Relaxed surfaces of LaScB2O6 (R-3)

Miller indices refer to the conventional cell with roughly a = 5.0 Å, c = 16.5 Å. A slab's termination, or an adsorbate's site, needn't be the most stable one. Unless it was free, the lattice is the bulk crystal's, which may come from another functional.

A (10-14) slab (8 B, 4 La, 24 O and 4 Sc atoms), relaxed in r2SCAN:
40
Lattice="4.9776 0 0 0 7.9608 0 0 0 26.5069" pbc="T T F"
O 1.154 2.24 8.189
O 4.466 5.791 8.171
O 3.763 2.562 8.661
La 2.444 4.704 8.736
B 0.07 6.882 8.73
O 1.462 7.06 8.653
Sc 2.509 0.895 8.927
B 0.122 2.77 8.91
O 4.296 7.815 9.464
O 0.48 3.667 9.909
O 2.011 1.11 10.868
O 3.075 5.006 11.017
B 2.323 2.133 11.744
O 0.978 5.912 11.748
Sc 4.85 4.113 11.798
B 2.353 5.876 11.811
La 4.824 0.182 11.866
O 3.637 2.37 12.044
O 1.355 2.765 12.467
O 3.043 6.72 12.647
O 4.424 4.353 13.86
O 1.134 0.347 14.04
O 3.829 0.742 14.463
La 2.643 2.93 14.641
B 0.136 5.197 14.696
Sc 2.616 6.96 14.709
B 0.166 0.979 14.763
O 1.511 5.161 14.758
O 4.392 6.067 15.49
O 0.478 2.003 15.639
O 2.009 7.406 16.598
O 3.17 3.258 17.043
B 2.366 0.343 17.597
Sc 4.958 2.217 17.58
O 3.703 0.551 17.846
B 2.419 4.191 17.777
La 0.045 6.369 17.771
O 1.027 4.013 17.853
O 1.335 0.872 18.318
O 3.001 5.282 18.336

A (01-12) slab (6 B, 3 La, 18 O and 3 Sc atoms), relaxed in r2SCAN:
30
Lattice="4.9776 0 0 0 6.2126 0 0 0 29.2628" pbc="T T F"
O 1.233 3.276 9.36
B 4.897 3.18 9.631
O 4.043 4.284 9.74
O 4.277 1.987 10.004
Sc 2.605 3.076 10.749
La 4.894 6.113 10.953
O 2.007 1.116 11.495
O 1.136 4.143 11.962
O 3.787 3.859 12.488
B 2.468 0.692 12.729
B 0.138 3.621 12.748
O 3.828 0.681 12.934
O 1.624 0.19 13.68
O 0.515 2.968 13.9
Sc 0 1.112 14.631
La 2.489 4.219 14.631
O 4.463 5.469 15.363
O 3.353 2.034 15.583
O 1.15 1.543 16.328
B 2.509 1.532 16.534
B 4.839 4.816 16.515
O 1.19 4.578 16.775
O 3.841 4.294 17.301
O 2.97 1.108 17.767
La 0.083 2.324 18.31
Sc 2.373 5.361 18.514
O 0.7 0.237 19.259
O 0.935 4.153 19.522
B 0.08 5.257 19.632
O 3.745 5.161 19.902

A (10-17) slab (20 B, 10 La, 60 O and 10 Sc atoms), relaxed in r2SCAN with the first 38 atoms held:
100
Lattice="9.9553 0 0 -2.4888 11.4678 0 0 0 25.9923" pbc="T T F"
O 0.52 2.924 11.115
O 5.497 2.924 11.115
B 2.489 9.553 11.317
B 7.466 9.553 11.317
O -1.126 9.7 11.438
O 3.852 9.7 11.438
O 1.646 10.489 11.87
O 6.624 10.489 11.87
La 0 7.562 11.961
La 4.978 7.562 11.961
O 3.332 4.635 12.052
O 8.309 4.635 12.052
O 1.126 5.424 12.484
O 6.104 5.424 12.484
B 2.489 5.571 12.605
B 7.466 5.571 12.605
O 1.969 0.732 12.807
O 6.947 0.732 12.807
Sc 0 3.719 12.996
Sc 4.978 3.719 12.996
O 3.009 6.705 13.186
O 7.986 6.705 13.186
B 2.489 1.866 13.388
B 7.466 1.866 13.388
O 3.852 2.013 13.508
O 8.829 2.013 13.508
O 1.646 2.802 13.94
O 6.624 2.802 13.94
La 2.489 11.343 14.031
La 7.466 11.343 14.031
O 0.843 8.416 14.122
O 5.821 8.416 14.122
O -1.363 9.205 14.555
O 3.615 9.205 14.555
B 0 9.352 14.675
B 4.978 9.352 14.675
O -0.52 4.513 14.877
O 4.458 4.513 14.877
O 6.369 8.828 7.848
O 1.274 8.646 7.994
O -1.095 8.833 7.979
La -2.236 10.833 8.183
B 0.175 9.309 8.328
B 5.26 9.364 8.495
O 4.095 8.743 8.593
O -0.674 4.557 8.743
O 4.754 4.271 8.763
Sc 7.557 7.522 8.927
Sc 2.559 7.598 9.003
O 0.083 10.544 8.967
O 1.379 5.778 9.127
O 5.562 10.618 9.052
B 5.03 5.509 9.233
B -0.004 5.647 9.178
O 6.352 5.953 9.252
O -0.723 6.689 9.8
O 0.831 0.874 9.931
La 7.423 3.758 9.913
La 2.698 3.917 9.942
O 4.042 6.255 9.863
O 5.862 0.904 9.979
O 3.61 1.67 10.391
O 8.589 1.677 10.363
B -0.006 1.826 10.501
B 4.99 1.789 10.491
O 6.972 8.433 10.662
O 1.999 8.366 10.802
Sc 4.897 11.444 10.848
Sc 0.052 11.434 10.858
Sc 2.436 7.471 15.134
Sc 7.547 7.461 15.144
O 0.49 10.539 15.191
O 5.472 10.472 15.33
B -0.013 5.648 15.501
B 4.984 5.611 15.492
O 1.368 5.767 15.601
O 6.344 5.76 15.63
O -0.884 6.533 16.013
O 0.936 1.182 16.129
La 2.28 3.52 16.05
La 7.509 3.679 16.08
O 4.146 6.563 16.061
O 5.701 0.748 16.193
O 8.581 1.485 16.741
B 4.981 1.791 16.814
B -0.052 1.928 16.759
O 3.599 1.659 16.865
O 6.882 8.287 16.94
O 2.406 8.361 17.025
Sc -0.071 11.307 16.99
Sc 4.888 11.382 17.065
O 5.652 2.88 17.249
O 0.223 3.166 17.229
O -1.606 10.162 17.399
B 7.185 9.541 17.497
B 2.313 9.596 17.664
La 4.725 8.072 17.81
O 3.584 10.072 18.013
O 1.215 10.259 17.998
O 6.075 10.077 18.144

A (0001) slab (12 B, 6 La, 36 O and 6 Sc atoms), relaxed in r2SCAN with the first 22 atoms held:
60
Lattice="4.9776 0 0 0 8.6215 0 0 0 32.164" pbc="T T F"
La 0 2.874 13.328
La 2.489 7.185 13.328
O 1.646 0.35 14.814
O 3.852 1.25 14.814
B 2.489 1.437 14.849
O 1.969 2.71 14.814
O 4.135 4.661 14.814
O 1.363 5.561 14.814
B 0 5.748 14.849
O 4.458 7.021 14.814
Sc 0 0 16.082
Sc 2.489 4.311 16.082
B 0 2.874 17.315
B 2.489 7.185 17.315
O 0.52 1.6 17.35
O 3.615 3.06 17.35
O 0.843 3.961 17.35
O 3.009 5.911 17.35
O 1.126 7.371 17.35
O 3.332 8.271 17.35
La 2.489 1.437 18.836
La 0 5.748 18.836
O 2.622 7.838 7.699
La 0.114 8.267 8.2
B 2.615 6.927 8.734
O 1.248 1.608 9.099
O 1.412 6.49 9.21
O 3.952 1.552 9.282
O 3.82 6.605 9.308
B 0.103 2.346 9.424
O 0.118 3.619 9.851
Sc 0.121 5.53 10.568
Sc 2.504 1.534 10.695
O 0.534 7.361 11.749
O 3.57 0.138 11.785
B 4.949 8.592 11.778
O 0.78 1.091 11.858
O 2.899 3.022 11.944
B 2.567 4.369 11.972
O 3.548 5.308 11.957
O 1.27 4.731 12.137
O 3.707 3.89 20.027
O 1.43 3.313 20.207
B 2.411 4.252 20.192
O 2.079 5.599 20.22
O 4.198 7.531 20.306
B 0.029 0.029 20.386
O 4.444 1.261 20.415
O 1.407 8.483 20.379
Sc 2.474 7.088 21.469
Sc 4.857 3.092 21.596
O 4.86 5.003 22.313
B 4.874 6.276 22.74
O 1.158 2.017 22.856
O 1.026 7.07 22.882
O 3.566 2.131 22.954
O 3.73 7.014 23.065
B 2.362 1.695 23.43
La 4.863 0.355 23.964
O 2.356 0.784 24.465

A (01-12) slab (10 B, 5 La, 30 O and 5 Sc atoms), relaxed in r2SCAN with the first 18 atoms held:
50
Lattice="4.9776 0 0 0 6.2126 0 0 0 36.9065" pbc="T T F"
O 3.332 2.075 15.528
O 4.458 5.46 15.464
O 1.126 1.658 16.327
B 2.489 1.541 16.476
B 0 4.902 16.609
O 1.363 4.785 16.758
O 3.009 0.983 17.621
O 4.135 4.368 17.556
La 0 2.225 18.453
Sc 2.489 5.331 18.453
O 1.969 3.466 19.285
O 0.843 0.081 19.35
O 3.615 5.877 20.148
B 0 5.759 20.298
B 2.489 2.908 20.431
O 3.852 2.791 20.58
O 1.646 2.374 21.378
O 0.52 5.201 21.443
O 1.289 3.247 9.338
B 4.957 3.163 9.625
O 4.108 4.27 9.734
O 4.338 1.972 10.017
Sc 2.658 3.055 10.721
La 4.906 6.098 10.997
O 2.047 1.099 11.48
O 1.203 4.121 11.954
O 3.846 3.851 12.449
B 2.453 0.673 12.731
B 0.191 3.598 12.725
O 3.8 0.616 12.993
O 1.561 0.182 13.645
O 0.545 2.952 13.882
La 2.529 4.238 14.551
Sc 4.972 1.118 14.678
Sc 0.006 3.331 22.229
La 2.448 0.211 22.355
O 4.432 1.497 23.025
O 3.417 4.267 23.261
O 1.178 3.833 23.914
B 4.787 0.851 24.181
B 2.525 3.776 24.176
O 1.132 0.598 24.458
O 3.775 0.328 24.953
O 2.931 3.35 25.426
La 0.072 4.564 25.909
Sc 2.32 1.394 26.186
O 0.64 2.477 26.889
O 0.87 0.179 27.172
B 0.021 1.286 27.281
O 3.689 1.202 27.569
